Relaxed structures from a DFT study of MoCp adsorbed on Si-terminated Mo3Si(110)

They can include metastable forms and reference structures, such as a clean host or a free molecule. Learned potentials proposed many of the starting structures, and made any amorphous part.

A slab (C5H5Mo49Si24), relaxed in rev-vdW-DF2 with the first 32 atoms held:
83
Lattice="11.9807 0 0 -3.9936 11.2955 0 0 0 22.5" pbc="T T F"
Si 5.99 0 6
Si 9.984 1.412 6
Si 1.997 2.824 6
Si 5.99 4.236 6
Si -1.997 5.648 6
Si 1.997 7.06 6
Si 5.99 8.472 6
Si -1.997 9.884 6
Mo 0.499 0.706 6.865
Mo 3.494 0.706 6.865
Mo -0.499 3.53 6.865
Mo 8.486 3.53 6.865
Mo 4.493 6.354 6.865
Mo 7.488 6.354 6.865
Mo 0.499 9.178 6.865
Mo 3.494 9.178 6.865
Mo 7.987 0.706 7.729
Mo 5.99 2.118 7.729
Mo 3.994 3.53 7.729
Mo 1.997 4.942 7.729
Mo 0 6.354 7.729
Mo -1.997 7.766 7.729
Mo 7.987 9.178 7.729
Mo 5.99 10.589 7.729
Mo 1.498 2.118 8.594
Mo 10.483 2.118 8.594
Mo 6.489 4.942 8.594
Mo 9.485 4.942 8.594
Mo 2.496 7.766 8.594
Mo 5.491 7.766 8.594
Mo -1.498 10.589 8.594
Mo 1.498 10.589 8.594
Si 3.987 1.388 9.438
Si 7.979 2.836 9.44
Si -0.001 4.234 9.447
Si 3.999 5.647 9.425
Si 7.967 7.045 9.438
Si -0.003 8.477 9.425
Si 3.978 9.862 9.438
Si -3.98 11.292 9.44
Mo 9.461 0.672 10.259
Mo 5.428 3.431 10.318
Mo 2.567 3.597 10.322
Mo -1.457 6.443 10.323
Mo -2.568 9.085 10.318
Mo 6.56 0.748 10.366
Mo 1.439 6.271 10.353
Mo 6.506 9.258 10.366
Mo 3.978 7.713 11.116
Mo 1.951 9.146 11.115
Mo 1.993 0.703 11.164
Mo 0.014 2.129 11.159
Mo 9.99 3.547 11.159
Mo 7.986 4.938 11.164
Mo 5.975 6.327 11.154
Mo -0.021 10.566 11.154
Mo 4.464 10.548 12.035
Mo 4.48 1.998 12.113
Mo 7.551 2.171 12.084
Mo 0.459 4.885 12.109
Mo 3.546 4.981 12.098
Mo 8.378 7.713 12.113
Mo -0.478 7.827 12.1
Mo 7.516 10.666 12.084
Si 9.945 1.358 12.69
Si 2.064 2.874 12.695
Si 5.946 4.145 12.692
Si -1.971 5.728 12.696
Si -2.067 9.812 12.693
Si 1.982 7.036 12.759
Si 5.892 8.5 12.771
Si 2.055 11.214 12.771
Mo 3.334 8.97 13.703
H 3.153 6.648 15.74
C 3.231 7.732 15.716
H 5.446 8.071 15.741
H 1.082 8.395 15.734
C 4.44 8.484 15.707
C 2.137 8.655 15.716
C 4.101 9.875 15.698
C 2.677 9.974 15.714
H 4.802 10.705 15.703
H 2.102 10.896 15.753

A slab (C5H5Mo49Si24), relaxed in rev-vdW-DF2 with the first 32 atoms held:
83
Lattice="11.9807 0 0 -3.9936 11.2955 0 0 0 22.5" pbc="T T F"
Si 5.99 0 6
Si 9.984 1.412 6
Si 1.997 2.824 6
Si 5.99 4.236 6
Si -1.997 5.648 6
Si 1.997 7.06 6
Si 5.99 8.472 6
Si -1.997 9.884 6
Mo 0.499 0.706 6.865
Mo 3.494 0.706 6.865
Mo -0.499 3.53 6.865
Mo 8.486 3.53 6.865
Mo 4.493 6.354 6.865
Mo 7.488 6.354 6.865
Mo 0.499 9.178 6.865
Mo 3.494 9.178 6.865
Mo 7.987 0.706 7.729
Mo 5.99 2.118 7.729
Mo 3.994 3.53 7.729
Mo 1.997 4.942 7.729
Mo 0 6.354 7.729
Mo -1.997 7.766 7.729
Mo 7.987 9.178 7.729
Mo 5.99 10.589 7.729
Mo 1.498 2.118 8.594
Mo 10.483 2.118 8.594
Mo 6.489 4.942 8.594
Mo 9.485 4.942 8.594
Mo 2.496 7.766 8.594
Mo 5.491 7.766 8.594
Mo -1.498 10.589 8.594
Mo 1.498 10.589 8.594
Si 0.015 0.022 9.438
Si 3.997 1.407 9.425
Si 8.007 2.838 9.438
Si -0.006 4.237 9.425
Si 3.994 5.649 9.447
Si 7.995 7.048 9.44
Si 0.007 8.495 9.439
Si 3.979 9.887 9.44
Mo 6.562 0.798 10.318
Mo 5.451 3.44 10.323
Mo 1.427 6.286 10.322
Mo -1.435 6.452 10.318
Mo 6.513 9.211 10.259
Mo 9.468 0.625 10.366
Mo 2.554 3.612 10.353
Mo -2.567 9.135 10.366
Mo 2.042 0.738 11.115
Mo 0.016 2.171 11.116
Mo 9.999 3.557 11.154
Mo 7.988 4.946 11.164
Mo 5.984 6.337 11.159
Mo 3.98 7.755 11.159
Mo 2.001 9.18 11.164
Mo 0.02 10.613 11.154
Mo 7.517 10.631 12.034
Mo 4.472 2.056 12.1
Mo 7.597 2.17 12.113
Mo 0.448 4.902 12.099
Mo 3.535 4.999 12.109
Mo 8.423 7.713 12.084
Mo -0.486 7.886 12.112
Mo 4.465 10.513 12.084
Si 6.061 0.072 12.693
Si 5.965 4.155 12.696
Si -1.953 5.738 12.692
Si 1.929 7.009 12.695
Si 6.029 8.526 12.69
Si 10.082 1.383 12.771
Si 2.012 2.847 12.76
Si -2.055 9.966 12.771
Mo 0.658 0.913 13.703
C 1.849 1.251 15.717
C -0.457 1.372 15.708
H 2.899 1.534 15.736
H 10.509 1.763 15.743
C 0.735 2.151 15.718
H 0.79 3.236 15.742
H 7.216 10.439 15.701
C -2.655 11.216 15.713
C 7.899 11.285 15.696
H -2.06 10.307 15.751

A slab (C5H5Mo49Si24), relaxed in rev-vdW-DF2 with the first 32 atoms held:
83
Lattice="11.9807 0 0 -3.9936 11.2955 0 0 0 22.5" pbc="T T F"
Si 5.99 0 6
Si 9.984 1.412 6
Si 1.997 2.824 6
Si 5.99 4.236 6
Si -1.997 5.648 6
Si 1.997 7.06 6
Si 5.99 8.472 6
Si -1.997 9.884 6
Mo 0.499 0.706 6.865
Mo 3.494 0.706 6.865
Mo -0.499 3.53 6.865
Mo 8.486 3.53 6.865
Mo 4.493 6.354 6.865
Mo 7.488 6.354 6.865
Mo 0.499 9.178 6.865
Mo 3.494 9.178 6.865
Mo 7.987 0.706 7.729
Mo 5.99 2.118 7.729
Mo 3.994 3.53 7.729
Mo 1.997 4.942 7.729
Mo 0 6.354 7.729
Mo -1.997 7.766 7.729
Mo 7.987 9.178 7.729
Mo 5.99 10.589 7.729
Mo 1.498 2.118 8.594
Mo 10.483 2.118 8.594
Mo 6.489 4.942 8.594
Mo 9.485 4.942 8.594
Mo 2.496 7.766 8.594
Mo 5.491 7.766 8.594
Mo -1.498 10.589 8.594
Mo 1.498 10.589 8.594
Si 3.973 1.398 9.438
Si 7.984 2.829 9.425
Si -0.015 4.214 9.438
Si 4.007 5.644 9.44
Si 7.981 7.036 9.438
Si -0.008 8.484 9.44
Si 3.993 9.882 9.446
Si -3.988 11.294 9.425
Mo 6.53 0.795 10.322
Mo 5.419 3.437 10.318
Mo 1.474 6.32 10.259
Mo -2.559 9.079 10.318
Mo 6.56 9.245 10.322
Mo 9.427 0.624 10.353
Mo 2.512 3.61 10.366
Mo -1.427 6.396 10.366
Mo -0.016 2.065 11.115
Mo 9.939 3.498 11.115
Mo 1.981 0.679 11.154
Mo 7.967 4.918 11.154
Mo 5.986 6.351 11.164
Mo 4.007 7.777 11.159
Mo 2.003 9.194 11.159
Mo -0.001 10.585 11.164
Mo 0.47 4.9 12.035
Mo 4.384 2.066 12.113
Mo 7.509 2.18 12.1
Mo 3.523 5.019 12.084
Mo 8.473 7.645 12.113
Mo -0.436 7.818 12.084
Mo 4.452 10.533 12.109
Mo 7.539 10.629 12.099
Si 6.016 0.081 12.696
Si 5.92 4.164 12.693
Si 1.958 7.005 12.69
Si 6.058 8.522 12.695
Si -2.041 9.793 12.692
Si 9.968 1.389 12.759
Si 1.899 2.852 12.771
Si -1.938 5.565 12.771
Mo -0.654 3.318 13.703
H 11.276 0.991 15.738
C -0.688 2.078 15.716
H 1.503 2.545 15.746
H 9.108 2.616 15.736
C 0.475 2.898 15.709
C 10.147 2.936 15.716
C -1.372 4.284 15.712
C 0.057 4.267 15.697
H 0.709 5.137 15.703
H 9.981 5.171 15.75
